Relaxed crystal structures

Sr2InO3Br (P4/nmm), relaxed in r2SCAN+rVV10:
{"group": "P4/nmm", "origin": 2, "cell": {"a": 4.134, "c": 14.795}, "sites": [["Sr", "2c", 0.25, 0.25, 0.0911], ["Sr", "2c", 0.25, 0.25, 0.3364], ["In", "2c", 0.25, 0.25, 0.7928], ["O", "2c", 0.25, 0.25, 0.933], ["O", "4f", 0.75, 0.25, 0.2319], ["Br", "2c", 0.25, 0.25, 0.5773]]}

Sr(OH)F (Pnma), relaxed in r2SCAN+rVV10:
{"group": "Pnma", "cell": {"a": 6.537, "b": 3.86, "c": 7.338}, "sites": [["Sr", "4c", 0.2666, 0.25, 0.1138], ["F", "4c", 0.873, 0.25, 0.0636], ["O", "4c", 0.4655, 0.25, 0.8231], ["H", "4c", 0.5073, 0.25, 0.6972]]}

Sr(OH)F (P4/nmm), relaxed in r2SCAN+rVV10:
{"group": "P4/nmm", "origin": 2, "cell": {"a": 3.822, "c": 6.305}, "sites": [["F", "2a", 0.75, 0.25, 0], ["Sr", "2c", 0.25, 0.25, 0.2608], ["O", "2c", 0.25, 0.25, 0.6497], ["H", "2c", 0.25, 0.25, 0.8026]]}

Sr(OH)F (Cm), relaxed in r2SCAN+rVV10:
{"group": "Cm", "cell": {"a": 19.016, "b": 3.955, "c": 3.939, "beta": 99.22}, "sites": [["Sr", "2a", 0, 0, 0], ["Sr", "2a", 0.1753, 0.5, 0.7771], ["Sr", "2a", 0.8352, 0.5, 0.3789], ["O", "2a", 0.0791, 0.5, 0.1343], ["H", "2a", 0.0635, 0.5, 0.3548], ["F", "2a", 0.0868, 0, 0.613], ["F", "2a", 0.9176, 0.5, 0.9402], ["F", "2a", 0.9208, 0, 0.4406], ["O", "2a", 0.2052, 0, 0.2465], ["H", "2a", 0.1551, 0, 0.2639], ["O", "2a", 0.8029, 0, 0.8447], ["H", "2a", 0.854, 0, 0.894]]}

Sr3(OH)2F4 (I4/mmm), relaxed in r2SCAN+rVV10:
{"group": "I4/mmm", "cell": {"a": 3.908, "c": 18.507}, "sites": [["Sr", "2a", 0, 0, 0], ["Sr", "4e", 0, 0, 0.3319], ["F", "8g", 0, 0.5, 0.0817], ["O", "4e", 0, 0, 0.2006], ["H", "4e", 0, 0, 0.1487]]}

Sr(OH)F (Cm), relaxed in r2SCAN+rVV10:
{"group": "Cm", "cell": {"a": 18.783, "b": 4.097, "c": 3.921, "beta": 102.89}, "sites": [["Sr", "2a", 0, 0, 0], ["Sr", "2a", 0.1676, 0.5, 0.6542], ["Sr", "2a", 0.8339, 0.5, 0.3303], ["O", "2a", 0.0876, 0, 0.5675], ["H", "2a", 0.1184, 0, 0.8026], ["F", "2a", 0.0808, 0.5, 0.0616], ["F", "2a", 0.9184, 0.5, 0.9175], ["F", "2a", 0.9165, 0, 0.4106], ["O", "2a", 0.1986, 0, 0.1626], ["H", "2a", 0.1563, 0, 0.2671], ["O", "2a", 0.7984, 0, 0.7833], ["H", "2a", 0.8507, 0, 0.8532]]}

Sr2(OH)3F (P21), relaxed in r2SCAN+rVV10:
{"group": "P2_1", "cell": {"a": 6.371, "b": 5.34, "c": 6.132, "beta": 93.84}, "sites": [["Sr", "2a", 0.4339, 0.25, 0.2477], ["Sr", "2a", 0.0294, 0.7305, 0.2535], ["F", "2a", 0.7536, 0.4782, 0.0475], ["O", "2a", 0.7406, -0.009, 0.0803], ["H", "2a", 0.7416, 0.1694, 0.0516], ["O", "2a", 1.0729, 0.2482, 0.3667], ["H", "2a", -0.0519, 0.2132, 0.2731], ["O", "2a", 0.4188, 0.7294, 0.3618], ["H", "2a", 0.5275, 0.7661, 0.2634]]}

Sr(OH)F (P1), relaxed in r2SCAN+rVV10:
{"group": "P1", "cell": {"a": 3.948, "b": 3.955, "c": 9.722, "alpha": 79.05, "beta": 99.76, "gamma": 92.31}, "sites": [["Sr", "1a", 0, 0, 0], ["Sr", "1a", 0.7699, 0.2712, 0.3525], ["Sr", "1a", 0.3736, 0.641, 0.6725], ["O", "1a", 0.138, 0.4033, 0.1641], ["H", "1a", 0.3437, 0.5391, 0.1532], ["F", "1a", 0.6144, 0.8778, 0.1741], ["F", "1a", 0.9367, 0.5711, 0.8367], ["F", "1a", 0.4384, 0.0667, 0.843], ["O", "1a", 0.2381, 0.7767, 0.4136], ["H", "1a", 0.2434, 0.7965, 0.3135], ["O", "1a", 0.8379, 0.177, 0.6076], ["H", "1a", 0.8879, 0.1234, 0.7094]]}

Sr2ScO3F (P4/nmm), relaxed in r2SCAN+rVV10:
{"group": "P4/nmm", "origin": 2, "cell": {"a": 4.029, "c": 12.832}, "sites": [["Sr", "2c", 0.25, 0.25, 0.1042], ["Sr", "2c", 0.25, 0.25, 0.3786], ["Sc", "2c", 0.25, 0.25, 0.7623], ["O", "2c", 0.25, 0.25, 0.9176], ["O", "4f", 0.75, 0.25, 0.2618], ["F", "2c", 0.25, 0.25, 0.5694]]}

Sr(OH)F (Cm), relaxed in r2SCAN+rVV10:
{"group": "Cm", "cell": {"a": 31.464, "b": 3.928, "c": 3.888, "beta": 96.75}, "sites": [["Sr", "2a", 0, 0, 0], ["Sr", "2a", 0.1957, 0, 0.1745], ["Sr", "2a", 0.3922, 0, 0.3556], ["Sr", "2a", 0.596, 0, 0.5821], ["Sr", "2a", 0.7953, 0, 0.7696], ["O", "2a", 0.0774, 0, 0.0609], ["O", "2a", 0.3145, 0, 0.2875], ["O", "2a", 0.5181, 0, 0.4942], ["O", "2a", 0.8744, 0, 0.8299], ["O", "2a", 0.9434, 0, 0.393], ["H", "2a", 0.1081, 0, 0.0948], ["H", "2a", 0.2837, 0, 0.2581], ["H", "2a", 0.4873, 0, 0.4871], ["H", "2a", 0.902, 0, 0.9699], ["H", "2a", 0.9317, 0, 0.6104], ["F", "2a", 0.1473, 0, 0.6285], ["F", "2a", 0.2445, 0, 0.7208], ["F", "2a", 0.4459, 0, 0.8983], ["F", "2a", 0.6476, 0, 0.1299], ["F", "2a", 0.7442, 0, 0.2203]]}

Sr(OH)F (P-421m), relaxed in r2SCAN+rVV10:
{"group": "P-42_1m", "cell": {"a": 5.898, "c": 5.843}, "sites": [["Sr", "4e", 0.2839, 0.7839, 0.2317], ["F", "2a", 0, 0, 0], ["F", "2c", 0, 0.5, 0.0974], ["O", "4e", 0.1879, 0.6879, 0.6318], ["H", "4e", 0.2851, 0.7851, 0.7212]]}

Sr2ScSbO6 (P21/c), relaxed in r2SCAN+rVV10:
{"group": "P2_1/n", "cell": {"a": 5.685, "b": 5.672, "c": 8.013, "beta": 89.94}, "sites": [["Sb", "2a", 0, 0, 0], ["Sc", "2d", 0, 0, 0.5], ["Sr", "4e", 0.5037, 0.9832, 0.2502], ["O", "4e", 0.0571, 0.0072, 0.2434], ["O", "4e", 0.7339, 0.2209, 0.0298], ["O", "4e", 0.2196, 0.2674, 0.9702]]}

Sr2HfGeO6 (C2/m), relaxed in r2SCAN+rVV10:
{"group": "C2/m", "cell": {"a": 9.634, "b": 5.564, "c": 5.579, "beta": 125.34}, "sites": [["Sr", "4i", 0.2496, 0, 0.7488], ["Hf", "2a", 0, 0, 0], ["Ge", "2d", 0, 0.5, 0.5], ["O", "4i", 0.2604, 0, 0.2267], ["O", "8j", 0.0172, 0.26, 0.2778]]}

Sr2HfGeO6 (C2/m), relaxed in HSE06+D3:
{"group": "C2/m", "cell": {"a": 9.575, "b": 5.53, "c": 5.55, "beta": 125.36}, "sites": [["Sr", "4i", 0.2495, 0, 0.7483], ["Hf", "2a", 0, 0, 0], ["Ge", "2d", 0, 0.5, 0.5], ["O", "4i", 0.2607, 0, 0.2221], ["O", "8j", 0.0198, 0.2601, 0.2806]]}

Sr2GaTaO6 (C2/m), relaxed in r2SCAN+rVV10:
{"group": "C2/m", "cell": {"a": 9.624, "b": 5.558, "c": 5.578, "beta": 125.41}, "sites": [["Sr", "4i", 0.2497, 0, 0.7484], ["Ta", "2a", 0, 0, 0], ["Ga", "2d", 0, 0.5, 0.5], ["O", "4i", 0.2502, 0, 0.2107], ["O", "8j", 0.0203, 0.2502, 0.2703]]}

Sr2HfGeO6 (P4/mbm), relaxed in r2SCAN+rVV10:
{"group": "P4/mbm", "cell": {"a": 5.585, "c": 7.848}, "sites": [["Hf", "2a", 0, 0, 0], ["Ge", "2b", 0, 0, 0.5], ["Sr", "4f", 0, 0.5, 0.2694], ["O", "4e", 0, 0, 0.2657], ["O", "4g", 0.1871, 0.6871, 0], ["O", "4h", 0.2562, 0.7562, 0.5]]}

Sr2HfGeO6 (P63/mmc), relaxed in r2SCAN+rVV10:
{"group": "P6_3/mmc", "cell": {"a": 5.627, "c": 18.626}, "sites": [["Sr", "2a", 0, 0, 0], ["Sr", "4f", "1/3", "2/3", 0.1437], ["Sr", "2d", "1/3", "2/3", 0.75], ["Ge", "4e", 0, 0, 0.1811], ["Hf", "4f", "1/3", "2/3", 0.5636], ["O", "6g", 0.5, 0, 0], ["O", "12k", 0.8399, 0.6798, 0.1284], ["O", "6h", 0.1509, 0.3018, 0.25]]}
